Relaxed point defects in CoCuPt2 (P4/mmm)

Each is one defect in a periodic cell, named by the atoms that it adds and removes. Nearby atoms may have rearranged, and its site needn't be the most stable one. Unless it was free, the lattice is the bulk crystal's, which may come from another functional.

One Co vacancy (Co15Cu16Pt32, net moment 40.6 μB), relaxed in r2SCAN:
63
Lattice="-5.4439 -5.4439 7.2302 -5.4439 5.4439 7.2302 -21.7757 0 14.4605" pbc="T T T"
Cu -2.722 -2.722 3.615
Cu -5.444 0 3.615
Cu -2.722 2.722 3.615
Pt -6.808 -1.362 5.437
Pt -6.808 1.362 5.437
Co -8.161 -2.727 7.23
Co -5.444 -2.68 7.23
Co -10.888 0 7.23
Co -8.171 0 7.23
Co -5.444 0 7.23
Co -8.161 2.727 7.23
Co -5.444 2.68 7.23
Pt -6.788 -4.1 8.965
Pt -9.528 -1.359 9.018
Pt -6.808 -1.362 9.023
Pt -9.528 1.359 9.018
Pt -6.808 1.362 9.023
Pt -6.788 4.1 8.965
Cu -13.61 -2.722 10.845
Cu -16.332 0 10.845
Cu -13.61 2.722 10.845
Cu -10.888 -2.703 10.86
Cu -13.59 0 10.86
Cu -10.888 0 10.873
Cu -8.185 0 10.86
Cu -10.888 2.703 10.86
Pt -14.972 -4.085 12.673
Pt -17.694 -1.364 12.668
Pt -14.97 -1.364 12.668
Pt -12.232 -1.344 12.726
Pt -12.232 1.344 12.726
Pt -17.694 1.364 12.668
Pt -14.97 1.364 12.668
Pt -14.972 4.085 12.673
Co -19.058 -2.717 14.46
Co -16.332 -2.727 14.46
Co -19.012 0 14.46
Co -16.332 0 14.46
Co -13.652 0 14.46
Co -19.058 2.717 14.46
Co -16.332 2.727 14.46
Pt -17.691 -4.085 16.248
Pt -20.432 -1.344 16.195
Pt -20.432 1.344 16.195
Pt -17.691 4.085 16.248
Pt -17.694 -1.364 16.253
Pt -14.97 -1.364 16.253
Pt -17.694 1.364 16.253
Pt -14.97 1.364 16.253
Cu -21.776 0 18.048
Cu -21.776 -2.703 18.061
Cu -24.478 0 18.061
Cu -19.073 0 18.061
Cu -21.776 2.703 18.061
Pt -25.855 -1.362 19.898
Pt -23.135 -1.359 19.903
Pt -25.855 1.362 19.898
Pt -23.135 1.359 19.903
Pt -25.876 -4.1 19.956
Pt -25.876 4.1 19.956
Co -24.493 0 21.691
Pt -25.855 -1.362 23.484
Pt -25.855 1.362 23.484
